Relaxed structures from a DFT study of O at the coincidence interface of Cu(111) with Al-terminated wurtzite AlN(0001)

They can include metastable forms and reference structures, such as a clean host or a free molecule. Learned potentials proposed many of the starting structures, and made any amorphous part.

A periodic cell (Al36Cu91N36O), relaxed in r2SCAN with the first 31 atoms held:
164
Lattice="8.849 2.1896 0 -6.3207 6.5687 0 0 0 24.834" pbc="T T T"
Al -0.415 1.695 21.163
Al 2.532 2.424 21.188
Al 5.483 3.158 21.188
Al -2.521 3.887 21.188
Al 0.422 4.62 21.188
Al 3.372 5.347 21.188
Al -4.635 6.074 21.163
Al -1.684 6.802 21.188
Al 1.267 7.54 21.163
N 2.532 8.752 21.696
N -2.098 2.185 21.773
N 0.848 2.913 21.769
N 1.684 5.836 21.773
N 4.638 6.561 21.769
N -3.369 7.286 21.773
N -0.419 8.024 21.769
N 3.796 3.643 21.854
N -1.261 5.103 21.875
Cu 6.308 2.039 23.657
Cu -1.423 2.164 23.677
Cu 3.806 2.225 23.672
Cu 1.15 2.269 23.657
Cu 2.563 4.343 23.672
Cu 5.019 4.361 23.672
Cu 1.365 6.432 23.677
Cu 3.929 6.621 23.657
Cu -3.725 6.712 23.677
Cu 2.532 8.752 23.653
Cu -0.07 4.348 23.751
Cu -2.51 4.449 23.751
Cu -1.202 6.512 23.751
Cu -0.019 1.482 0.852
Cu 2.503 1.517 0.876
Cu 5.043 1.471 0.896
Cu -1.272 3.65 0.933
Cu 6.308 3.625 0.878
Cu 1.271 3.691 0.894
Cu 3.796 3.67 0.899
Cu 5.076 5.847 0.894
Cu -5.043 5.878 0.851
Cu -2.54 5.88 0.929
Cu 0.03 5.863 0.932
Cu 2.578 5.869 0.879
Cu 1.279 8.032 0.852
Cu 1.264 0.772 2.934
Cu 7.59 2.961 2.938
Cu 2.531 7.344 2.941
Cu -2.53 2.953 2.96
Cu 0.01 2.963 2.957
Cu 2.533 2.964 2.956
Cu 5.059 2.961 2.954
Cu -3.796 5.148 2.956
Cu -1.261 5.153 2.971
Cu 1.278 5.154 2.965
Cu 3.8 5.151 2.955
Cu -2.53 7.345 2.964
Cu 0.004 7.347 2.959
Cu -0.001 0.067 4.994
Cu -1.263 2.262 5
Cu 1.27 2.254 5
Cu 3.801 2.255 5.008
Cu 6.324 2.259 5.005
Cu -2.531 4.447 5.016
Cu 0 4.447 5.024
Cu 2.531 4.443 5.012
Cu 5.056 4.445 5.013
Cu -3.792 6.632 5.005
Cu -1.258 6.634 5.026
Cu 1.261 6.629 5.018
Cu 3.782 6.631 5.005
Cu -0.004 1.557 7.043
Cu -5.059 5.924 7.049
Cu 5.066 1.549 7.079
Cu 2.541 1.552 7.051
Cu 1.262 3.738 7.066
Cu 3.793 3.737 7.061
Cu 6.323 3.745 7.056
Cu -1.274 3.75 7.082
Cu -2.526 5.932 7.083
Cu -0.003 5.924 7.11
Cu 2.52 5.919 7.081
Cu 5.048 5.932 7.063
Cu 1.263 8.115 7.059
Cu 1.269 0.849 9.061
Cu -2.554 3.04 9.123
Cu -0.019 3.048 9.107
Cu 2.541 3.043 9.107
Cu 5.064 3.048 9.108
Cu 7.575 3.041 9.094
Cu -3.797 5.207 9.116
Cu 3.791 5.205 9.124
Cu -2.517 7.426 9.134
Cu -0.007 7.411 9.147
Cu 2.525 7.394 9.109
Cu -1.274 5.224 9.188
Cu 1.26 5.212 9.164
Cu -0.033 0.111 11.054
Cu 1.247 2.412 11.067
Cu -3.751 6.663 11.093
Cu 6.333 2.344 11.203
Cu -1.303 2.354 11.161
Cu 3.836 2.354 11.191
Cu 1.255 6.708 11.22
Cu 3.781 6.667 11.182
Cu -2.551 4.513 11.291
Cu -0.012 4.53 11.296
Cu 2.532 4.513 11.268
Cu 5.054 4.519 11.267
Cu -1.261 6.718 11.298
O 1.257 0.964 12.464
Al 0.846 2.818 13.613
Al 3.793 3.592 13.591
Al 6.736 4.327 13.605
Al -1.273 5.064 13.588
Al 1.706 5.782 13.582
Al 4.647 6.502 13.63
Al -3.47 7.253 13.649
Al -0.415 7.982 13.577
Al -6.224 6.579 13.701
N 5.478 3.111 14.244
N 0.425 4.566 14.217
N -1.712 6.778 14.209
N 1.295 7.513 14.207
N -0.457 1.678 14.308
N 2.541 2.406 14.286
N -2.518 3.838 14.255
N 3.377 5.289 14.255
N -4.605 5.958 14.367
Al 5.48 3.128 16.15
Al 0.424 4.584 16.133
Al -1.689 6.78 16.131
Al 1.273 7.508 16.136
Al -0.43 1.678 16.189
Al 2.535 2.402 16.171
Al -2.528 3.853 16.16
Al 3.376 5.309 16.158
Al -4.622 6.022 16.223
N 0.848 2.894 16.777
N 3.8 3.613 16.779
N 6.732 4.346 16.786
N -1.261 5.079 16.753
N 1.686 5.803 16.754
N 4.643 6.506 16.805
N -3.36 7.267 16.782
N -0.418 7.99 16.75
N 2.527 8.724 16.775
Al 0.849 2.903 18.674
Al 3.797 3.627 18.668
Al 6.74 4.36 18.677
Al -1.26 5.089 18.656
Al 1.685 5.815 18.662
Al 4.64 6.534 18.689
Al -3.36 7.278 18.677
Al -0.42 8.006 18.659
Al 2.528 8.736 18.673
N -0.419 1.688 19.264
N 2.537 2.415 19.29
N 5.476 3.142 19.289
N -2.516 3.879 19.294
N 0.418 4.606 19.287
N 3.367 5.322 19.292
N -4.628 6.059 19.262
N -1.676 6.786 19.288
N 1.261 7.516 19.261

A periodic cell (Al36Cu91N36O), relaxed in r2SCAN with the first 31 atoms held:
164
Lattice="8.849 2.1896 0 -6.3207 6.5687 0 0 0 24.834" pbc="T T T"
Al -0.415 1.695 21.163
Al 2.532 2.424 21.188
Al 5.483 3.158 21.188
Al -2.521 3.887 21.188
Al 0.422 4.62 21.188
Al 3.372 5.347 21.188
Al -4.635 6.074 21.163
Al -1.684 6.802 21.188
Al 1.267 7.54 21.163
N 2.532 8.752 21.696
N -2.098 2.185 21.773
N 0.848 2.913 21.769
N 1.684 5.836 21.773
N 4.638 6.561 21.769
N -3.369 7.286 21.773
N -0.419 8.024 21.769
N 3.796 3.643 21.854
N -1.261 5.103 21.875
Cu 6.308 2.039 23.657
Cu -1.423 2.164 23.677
Cu 3.806 2.225 23.672
Cu 1.15 2.269 23.657
Cu 2.563 4.343 23.672
Cu 5.019 4.361 23.672
Cu 1.365 6.432 23.677
Cu 3.929 6.621 23.657
Cu -3.725 6.712 23.677
Cu 2.532 8.752 23.653
Cu -0.07 4.348 23.751
Cu -2.51 4.449 23.751
Cu -1.202 6.512 23.751
Cu 1.325 7.996 0.85
Cu 0.028 1.446 0.851
Cu 5.088 1.441 0.896
Cu 2.549 1.484 0.879
Cu -1.228 3.613 0.93
Cu 3.841 3.638 0.9
Cu 6.355 3.591 0.877
Cu 1.312 3.657 0.892
Cu -4.995 5.846 0.851
Cu -2.491 5.846 0.934
Cu 0.073 5.829 0.927
Cu 2.623 5.835 0.874
Cu 5.122 5.814 0.896
Cu 1.354 0.707 2.936
Cu 7.678 2.892 2.934
Cu 2.623 7.277 2.936
Cu -2.441 2.886 2.963
Cu 0.094 2.893 2.951
Cu 2.617 2.901 2.953
Cu 5.145 2.897 2.953
Cu -3.705 5.082 2.961
Cu -1.17 5.084 2.971
Cu 1.364 5.088 2.959
Cu 3.885 5.087 2.958
Cu -2.441 7.283 2.963
Cu 0.093 7.281 2.952
Cu -1.132 2.161 5.004
Cu 1.398 2.161 4.999
Cu 3.926 2.165 5.005
Cu 6.451 2.162 4.998
Cu -2.398 4.347 5.021
Cu 0.131 4.34 5.022
Cu 2.658 4.346 5.014
Cu 5.185 4.351 5.015
Cu -6.187 6.539 4.987
Cu -3.66 6.542 5.007
Cu -1.133 6.538 5.015
Cu 1.393 6.533 5.003
Cu 3.921 6.537 5.013
Cu 0.184 1.429 7.043
Cu 1.434 7.989 7.035
Cu 2.709 1.433 7.054
Cu 5.225 1.425 7.056
Cu -1.097 3.599 7.093
Cu 1.438 3.61 7.083
Cu 3.96 3.615 7.067
Cu 6.49 3.613 7.058
Cu -4.881 5.804 7.055
Cu -2.357 5.799 7.078
Cu 0.163 5.79 7.072
Cu 2.692 5.797 7.067
Cu 5.229 5.795 7.082
Cu 1.509 0.693 9.09
Cu 0.224 2.878 9.142
Cu 2.741 2.884 9.142
Cu 5.254 2.882 9.102
Cu 7.84 2.904 9.054
Cu -3.585 5.045 9.127
Cu 1.45 5.065 9.138
Cu 3.982 5.057 9.124
Cu -2.317 7.252 9.119
Cu 0.2 7.257 9.092
Cu 2.735 7.262 9.081
Cu -2.33 2.848 9.163
Cu -1.071 5.026 9.15
Cu 6.748 2.306 11.039
Cu -6.024 6.525 11.127
Cu 1.54 6.524 11.134
Cu 1.502 2.117 11.226
Cu 3.928 2.191 11.213
Cu 5.259 4.369 11.246
Cu -1.035 6.331 11.165
Cu -3.567 6.484 11.191
Cu 4.006 6.525 11.164
Cu -0.972 2.201 11.262
Cu -2.337 4.285 11.309
Cu 0.269 4.311 11.312
Cu 2.737 4.353 11.261
O 5.482 1.425 12.102
Al 2.871 0.721 13.626
Al 8.778 2.181 13.612
Al 0.774 2.914 13.576
Al 3.742 3.661 13.593
Al 6.67 4.393 13.595
Al -1.326 5.113 13.613
Al 1.643 5.815 13.585
Al 4.593 6.574 13.61
Al 5.799 1.45 13.811
N -0.49 1.699 14.244
N 2.473 2.436 14.242
N 0.365 4.619 14.246
N 1.205 7.52 14.249
N 5.416 3.192 14.287
N -2.581 3.896 14.266
N 3.323 5.358 14.254
N -4.71 6.076 14.265
N -1.788 6.777 14.32
Al -0.466 1.702 16.154
Al 2.487 2.43 16.152
Al 5.433 3.181 16.177
Al -2.567 3.891 16.164
Al 0.382 4.616 16.152
Al 3.331 5.349 16.154
Al -4.681 6.077 16.167
Al -1.747 6.792 16.195
Al 1.23 7.529 16.163
N 2.898 0.731 16.786
N 5.855 1.458 16.757
N 8.804 2.187 16.765
N 0.805 2.916 16.764
N 3.746 3.648 16.776
N 6.705 4.382 16.782
N -1.297 5.096 16.786
N 1.647 5.828 16.772
N 4.597 6.562 16.775
Al 2.927 0.727 18.68
Al 5.877 1.457 18.668
Al 8.827 2.185 18.668
Al 0.825 2.916 18.668
Al 3.769 3.645 18.669
Al 6.723 4.379 18.677
Al -1.282 5.1 18.674
Al 1.664 5.83 18.672
Al 4.615 6.56 18.675
N -0.438 1.703 19.263
N 2.514 2.432 19.289
N 5.454 3.162 19.284
N -2.544 3.893 19.292
N 0.4 4.616 19.29
N 3.352 5.342 19.288
N -4.652 6.074 19.264
N -1.702 6.803 19.285
N 1.241 7.534 19.259

A periodic cell (Al36Cu91N36O), relaxed in r2SCAN with the first 31 atoms held:
164
Lattice="8.849 2.1896 0 -6.3207 6.5687 0 0 0 24.834" pbc="T T T"
Al -0.415 1.695 21.163
Al 2.532 2.424 21.188
Al 5.483 3.158 21.188
Al -2.521 3.887 21.188
Al 0.422 4.62 21.188
Al 3.372 5.347 21.188
Al -4.635 6.074 21.163
Al -1.684 6.802 21.188
Al 1.267 7.54 21.163
N 2.532 8.752 21.696
N -2.098 2.185 21.773
N 0.848 2.913 21.769
N 1.684 5.836 21.773
N 4.638 6.561 21.769
N -3.369 7.286 21.773
N -0.419 8.024 21.769
N 3.796 3.643 21.854
N -1.261 5.103 21.875
Cu 6.308 2.039 23.657
Cu -1.423 2.164 23.677
Cu 3.806 2.225 23.672
Cu 1.15 2.269 23.657
Cu 2.563 4.343 23.672
Cu 5.019 4.361 23.672
Cu 1.365 6.432 23.677
Cu 3.929 6.621 23.657
Cu -3.725 6.712 23.677
Cu 2.532 8.752 23.653
Cu -0.07 4.348 23.751
Cu -2.51 4.449 23.751
Cu -1.202 6.512 23.751
Cu 0.01 1.415 0.853
Cu 5.069 1.409 0.896
Cu 2.529 1.453 0.881
Cu -1.245 3.582 0.928
Cu 1.294 3.624 0.896
Cu 3.822 3.606 0.897
Cu 6.336 3.56 0.874
Cu -5.016 5.815 0.852
Cu -2.511 5.817 0.931
Cu 0.055 5.796 0.931
Cu 2.604 5.803 0.875
Cu 5.103 5.783 0.891
Cu 1.305 7.965 0.851
Cu 1.316 0.644 2.939
Cu 7.64 2.833 2.937
Cu 2.583 7.217 2.938
Cu -2.478 2.823 2.957
Cu 0.056 2.831 2.957
Cu 2.58 2.838 2.954
Cu 5.109 2.832 2.951
Cu -3.74 5.02 2.954
Cu -1.209 5.022 2.97
Cu 1.328 5.027 2.964
Cu 3.848 5.024 2.952
Cu -2.478 7.22 2.962
Cu 0.055 7.219 2.957
Cu -1.192 2.073 5.012
Cu 1.341 2.069 5.004
Cu 3.87 2.067 5.004
Cu 6.398 2.072 5.003
Cu -2.452 4.252 5.017
Cu 0.076 4.255 5.023
Cu 2.605 4.253 5.013
Cu 5.13 4.254 5.006
Cu -3.716 6.447 5.001
Cu -1.186 6.444 5.016
Cu 1.339 6.446 5.013
Cu 3.864 6.444 4.998
Cu 2.602 8.642 4.995
Cu -4.96 5.679 7.041
Cu 0.098 1.315 7.057
Cu 2.629 1.304 7.053
Cu 5.158 1.303 7.057
Cu -1.168 3.496 7.101
Cu 1.361 3.492 7.077
Cu 3.892 3.481 7.062
Cu 6.419 3.493 7.069
Cu -2.43 5.676 7.067
Cu 0.091 5.677 7.087
Cu 2.626 5.669 7.062
Cu 5.152 5.66 7.058
Cu 1.363 7.874 7.057
Cu 1.393 0.537 9.084
Cu -2.405 2.717 9.149
Cu 2.649 2.728 9.117
Cu 5.194 2.739 9.117
Cu 7.725 2.741 9.1
Cu -3.683 4.851 9.07
Cu 1.37 4.918 9.138
Cu 3.898 4.879 9.121
Cu -2.402 7.113 9.102
Cu 0.117 7.123 9.112
Cu 2.649 7.091 9.085
Cu 0.123 2.746 9.156
Cu -1.168 4.926 9.179
Cu -3.629 6.096 11.04
Cu 2.662 8.509 11.112
Cu -1.114 1.953 11.238
Cu 1.311 2.025 11.185
Cu 6.519 1.992 11.19
Cu 4.077 2.092 11.176
Cu 2.639 4.188 11.244
Cu 3.891 6.297 11.184
Cu -1.063 6.358 11.223
Cu 1.406 6.371 11.165
Cu -2.35 4.096 11.321
Cu 0.135 4.191 11.315
Cu 5.217 4.199 11.27
O 2.743 1.071 12.099
Al 5.865 1.486 13.593
Al -2.149 2.238 13.577
Al 8.79 2.223 13.616
Al 0.816 2.975 13.619
Al 3.762 3.712 13.605
Al -4.236 4.436 13.604
Al -1.283 5.149 13.586
Al 1.669 5.861 13.61
Al 2.893 0.814 13.811
N -0.455 1.747 14.243
N 5.447 3.197 14.242
N -2.554 3.941 14.248
N 2.491 2.541 14.326
N 0.389 4.669 14.264
N 3.356 5.41 14.264
N -4.691 6.12 14.275
N -1.715 6.846 14.257
N 1.223 7.564 14.256
Al -0.445 1.734 16.157
Al 2.503 2.493 16.198
Al 5.456 3.192 16.15
Al -2.548 3.923 16.152
Al 0.399 4.65 16.163
Al 3.355 5.385 16.162
Al -4.67 6.103 16.176
Al -1.696 6.837 16.163
Al 1.239 7.565 16.16
N 2.93 0.762 16.757
N 5.876 1.49 16.772
N -2.131 2.219 16.764
N 8.819 2.218 16.769
N 0.812 2.951 16.788
N 3.784 3.688 16.787
N -4.229 4.404 16.778
N -1.285 5.135 16.774
N 1.667 5.861 16.774
Al -0.014 0.013 18.67
Al 2.943 0.742 18.667
Al 5.887 1.475 18.672
Al -2.118 2.205 18.667
Al 0.83 2.934 18.682
Al 3.788 3.667 18.674
Al -4.221 4.389 18.675
Al -1.274 5.121 18.668
Al 1.674 5.849 18.674
N -0.434 1.718 19.265
N 2.526 2.447 19.283
N 5.467 3.178 19.289
N -2.532 3.908 19.289
N 0.406 4.636 19.291
N 3.361 5.36 19.29
N -4.64 6.094 19.258
N -1.693 6.819 19.285
N 1.251 7.549 19.263

A periodic cell (Al36Cu91N36O), relaxed in r2SCAN with the first 31 atoms held:
164
Lattice="8.849 2.1896 0 -6.3207 6.5687 0 0 0 24.834" pbc="T T T"
Al -0.415 1.695 21.163
Al 2.532 2.424 21.188
Al 5.483 3.158 21.188
Al -2.521 3.887 21.188
Al 0.422 4.62 21.188
Al 3.372 5.347 21.188
Al -4.635 6.074 21.163
Al -1.684 6.802 21.188
Al 1.267 7.54 21.163
N 2.532 8.752 21.696
N -2.098 2.185 21.773
N 0.848 2.913 21.769
N 1.684 5.836 21.773
N 4.638 6.561 21.769
N -3.369 7.286 21.773
N -0.419 8.024 21.769
N 3.796 3.643 21.854
N -1.261 5.103 21.875
Cu 6.308 2.039 23.657
Cu -1.423 2.164 23.677
Cu 3.806 2.225 23.672
Cu 1.15 2.269 23.657
Cu 2.563 4.343 23.672
Cu 5.019 4.361 23.672
Cu 1.365 6.432 23.677
Cu 3.929 6.621 23.657
Cu -3.725 6.712 23.677
Cu 2.532 8.752 23.653
Cu -0.07 4.348 23.751
Cu -2.51 4.449 23.751
Cu -1.202 6.512 23.751
Cu -0.033 1.451 0.848
Cu 1.265 7.999 0.85
Cu 5.026 1.443 0.893
Cu 2.486 1.487 0.875
Cu -1.288 3.619 0.928
Cu 3.782 3.642 0.898
Cu 6.295 3.595 0.874
Cu 1.256 3.661 0.893
Cu -5.058 5.849 0.852
Cu 0.013 5.83 0.93
Cu 2.563 5.838 0.876
Cu 5.062 5.819 0.892
Cu -2.556 5.852 0.93
Cu 1.235 0.714 2.935
Cu -0.021 2.9 2.949
Cu 2.502 2.906 2.949
Cu 7.562 2.898 2.932
Cu 2.503 7.282 2.938
Cu -2.558 2.894 2.956
Cu 5.03 2.904 2.95
Cu -3.825 5.09 2.957
Cu -1.294 5.092 2.969
Cu 1.245 5.094 2.959
Cu 3.768 5.095 2.951
Cu -2.562 7.29 2.961
Cu -0.028 7.287 2.95
Cu -1.306 2.17 4.994
Cu 1.227 2.171 4.995
Cu 3.752 2.175 5.003
Cu 6.279 2.17 4.994
Cu -2.575 4.357 5.022
Cu -0.048 4.354 5.014
Cu 2.484 4.359 5.002
Cu 5.009 4.366 5.004
Cu -3.833 6.548 5.006
Cu -1.309 6.547 5.016
Cu 1.216 6.543 5.002
Cu 3.746 6.547 5.011
Cu 2.491 8.734 4.989
Cu -0.048 1.439 7.029
Cu 6.254 3.629 7.037
Cu 1.207 7.999 7.035
Cu 2.479 1.44 7.052
Cu 4.994 1.436 7.053
Cu -1.332 3.614 7.083
Cu 1.206 3.632 7.059
Cu 3.725 3.637 7.053
Cu -5.105 5.809 7.064
Cu -2.584 5.811 7.089
Cu -0.065 5.801 7.075
Cu 2.463 5.812 7.061
Cu 4.995 5.814 7.086
Cu 7.534 2.917 9.035
Cu 1.211 0.7 9.085
Cu -2.616 2.873 9.145
Cu -0.049 2.89 9.101
Cu 2.453 2.899 9.104
Cu 4.947 2.905 9.075
Cu 1.191 5.079 9.145
Cu 3.704 5.081 9.128
Cu -2.611 7.267 9.131
Cu -0.09 7.266 9.088
Cu 2.45 7.271 9.093
Cu -1.339 5.046 9.159
Cu -3.864 5.062 9.158
Cu 6.285 2.366 10.999
Cu 8.787 2.181 11.103
Cu 1.187 2.135 11.181
Cu -1.302 2.203 11.175
Cu 3.661 2.168 11.195
Cu 4.933 4.371 11.249
Cu -1.516 6.393 11.21
Cu -3.934 6.52 11.243
Cu 1.243 6.505 11.173
Cu 3.677 6.54 11.217
Cu -2.658 4.29 11.321
Cu -0.078 4.302 11.255
Cu 2.428 4.329 11.277
O -0.2 7.451 12.145
Al 0.851 2.935 13.576
Al 3.814 3.633 13.565
Al -4.188 4.374 13.597
Al 6.743 4.367 13.588
Al -1.28 5.1 13.611
Al 1.743 5.837 13.618
Al -6.272 6.566 13.639
Al -3.343 7.304 13.62
Al -0.366 7.953 13.81
N -0.407 1.707 14.24
N 2.537 2.438 14.246
N 5.5 3.13 14.239
N 0.431 4.644 14.227
N -2.517 3.87 14.263
N 3.413 5.331 14.258
N -4.595 6.077 14.267
N -1.698 6.779 14.32
N 1.357 7.527 14.327
Al 0.434 4.623 16.147
Al -0.407 1.702 16.153
Al 2.542 2.43 16.151
Al 5.491 3.158 16.154
Al -2.517 3.882 16.161
Al 3.393 5.34 16.157
Al -4.612 6.078 16.17
Al -1.686 6.793 16.196
Al 1.311 7.531 16.204
N 0.029 0.009 16.783
N 2.959 0.734 16.789
N -2.096 2.18 16.769
N 0.857 2.922 16.76
N 3.81 3.639 16.769
N -4.199 4.37 16.777
N -1.25 5.091 16.781
N 1.707 5.816 16.782
N -0.403 8.019 16.765
Al -2.098 2.185 18.67
Al 0.854 2.918 18.666
Al 3.803 3.642 18.664
Al -4.204 4.369 18.676
Al -1.253 5.098 18.672
Al 1.696 5.824 18.678
Al -6.306 6.569 18.677
Al -3.362 7.295 18.681
Al -0.413 8.024 18.672
N -0.412 1.706 19.263
N 2.542 2.433 19.288
N 5.483 3.159 19.285
N -2.516 3.889 19.29
N 0.425 4.615 19.291
N 3.382 5.337 19.289
N -4.62 6.073 19.268
N -1.673 6.8 19.286
N 1.272 7.533 19.258

A periodic cell (Al36Cu91N36O), relaxed in r2SCAN with the first 31 atoms held:
164
Lattice="8.849 2.1896 0 -6.3207 6.5687 0 0 0 24.834" pbc="T T T"
Al -0.415 1.695 21.163
Al 2.532 2.424 21.188
Al 5.483 3.158 21.188
Al -2.521 3.887 21.188
Al 0.422 4.62 21.188
Al 3.372 5.347 21.188
Al -4.635 6.074 21.163
Al -1.684 6.802 21.188
Al 1.267 7.54 21.163
N 2.532 8.752 21.696
N -2.098 2.185 21.773
N 0.848 2.913 21.769
N 1.684 5.836 21.773
N 4.638 6.561 21.769
N -3.369 7.286 21.773
N -0.419 8.024 21.769
N 3.796 3.643 21.854
N -1.261 5.103 21.875
Cu 6.308 2.039 23.657
Cu -1.423 2.164 23.677
Cu 3.806 2.225 23.672
Cu 1.15 2.269 23.657
Cu 2.563 4.343 23.672
Cu 5.019 4.361 23.672
Cu 1.365 6.432 23.677
Cu 3.929 6.621 23.657
Cu -3.725 6.712 23.677
Cu 2.532 8.752 23.653
Cu -0.07 4.348 23.751
Cu -2.51 4.449 23.751
Cu -1.202 6.512 23.751
Cu -0.012 1.426 0.85
Cu 1.284 7.977 0.848
Cu 5.046 1.42 0.895
Cu 2.507 1.464 0.878
Cu -1.265 3.594 0.926
Cu 1.276 3.636 0.891
Cu 3.802 3.619 0.897
Cu 6.315 3.572 0.874
Cu -5.036 5.827 0.852
Cu -2.532 5.829 0.932
Cu 0.032 5.808 0.928
Cu 2.584 5.815 0.873
Cu 5.083 5.797 0.893
Cu 1.275 0.667 2.938
Cu 0.018 2.852 2.95
Cu 7.599 2.854 2.933
Cu 3.808 5.052 2.95
Cu 2.542 7.24 2.932
Cu -2.518 2.849 2.954
Cu 2.542 2.861 2.95
Cu 5.066 2.86 2.951
Cu -3.782 5.047 2.957
Cu -1.25 5.045 2.968
Cu 1.285 5.049 2.952
Cu -2.523 7.245 2.965
Cu 0.011 7.242 2.951
Cu -1.251 2.105 4.996
Cu 1.286 2.101 4.998
Cu 3.806 2.106 5.009
Cu 6.329 2.104 4.993
Cu -2.513 4.297 5.018
Cu 0.018 4.287 5.01
Cu 2.545 4.292 4.996
Cu 5.067 4.301 5.003
Cu -3.776 6.485 5.017
Cu -1.252 6.48 5.015
Cu 1.274 6.476 4.995
Cu 3.804 6.489 5.002
Cu 2.542 8.671 4.989
Cu 0.02 1.353 7.038
Cu 6.331 3.54 7.038
Cu 2.543 5.725 7.041
Cu 1.27 7.909 7.027
Cu 5.062 1.342 7.061
Cu 2.549 1.356 7.078
Cu -1.246 3.542 7.072
Cu 1.298 3.539 7.059
Cu 3.811 3.545 7.053
Cu -5.041 5.736 7.065
Cu -2.514 5.726 7.098
Cu 0.007 5.714 7.067
Cu 5.069 5.738 7.067
Cu 7.603 2.765 9.045
Cu 1.289 0.604 9.112
Cu -2.515 2.778 9.103
Cu 0.069 2.812 9.082
Cu 2.574 2.796 9.137
Cu 5.07 2.776 9.086
Cu 1.275 4.984 9.111
Cu 3.781 4.977 9.1
Cu -0.009 7.152 9.094
Cu 2.526 7.156 9.07
Cu -3.791 4.959 9.152
Cu -1.262 4.968 9.178
Cu -2.523 7.164 9.156
Cu -1.01 1.96 11.021
Cu 6.336 2.004 11.114
Cu 4.847 4.161 11.131
Cu 2.562 8.555 11.117
Cu 1.359 1.999 11.227
Cu -3.789 6.38 11.243
Cu 1.254 6.435 11.166
Cu 3.745 6.422 11.19
Cu 3.811 1.989 11.285
Cu 0.03 4.248 11.251
Cu 2.456 4.232 11.271
Cu -2.538 4.295 11.295
Cu -1.244 6.422 11.298
O 6.402 4.647 12.119
Al -0.004 0.033 13.616
Al 2.954 0.776 13.595
Al 5.889 1.466 13.598
Al 0.843 2.946 13.587
Al 3.789 3.653 13.587
Al -4.197 4.45 13.626
Al -1.271 5.141 13.625
Al 1.703 5.844 13.58
Al -2.153 2.239 13.818
N 0.422 4.645 14.248
N 3.399 5.377 14.229
N 1.266 7.554 14.237
N -0.428 1.736 14.258
N 2.518 2.463 14.264
N 5.453 3.15 14.291
N -2.538 3.972 14.335
N -4.639 6.136 14.265
N -1.691 6.838 14.265
Al 3.379 5.367 16.146
Al -0.414 1.72 16.169
Al 2.527 2.45 16.16
Al 5.464 3.16 16.179
Al -2.534 3.935 16.206
Al 0.423 4.635 16.155
Al -4.634 6.106 16.167
Al -1.684 6.829 16.164
Al 1.264 7.552 16.15
N -0.004 0.014 16.765
N 2.955 0.749 16.778
N 5.903 1.466 16.782
N -2.114 2.205 16.763
N 0.845 2.937 16.777
N 3.786 3.667 16.776
N -4.227 4.399 16.787
N -1.252 5.133 16.79
N 1.692 5.847 16.759
Al 0 0.004 18.668
Al 2.955 0.736 18.676
Al 5.901 1.463 18.677
Al -2.107 2.197 18.671
Al 0.847 2.927 18.675
Al 3.791 3.656 18.669
Al -4.218 4.384 18.681
Al -1.257 5.118 18.677
Al 1.687 5.841 18.665
N -0.422 1.712 19.26
N 2.536 2.44 19.289
N 5.474 3.171 19.284
N -2.523 3.902 19.285
N 0.421 4.628 19.291
N 3.37 5.35 19.29
N -4.63 6.088 19.265
N -1.681 6.813 19.294
N 1.265 7.54 19.262
